Relaxed crystal structures

MnSiF6 (R-3), relaxed in r2SCAN:
{"group": "R-3", "cell": {"a": 4.993, "c": 13.236}, "sites": [["Mn", "3a", 0, 0, 0], ["Si", "3b", 0, 0, 0.5], ["F", "18f", 0.0422, 0.407, 0.2405]]}
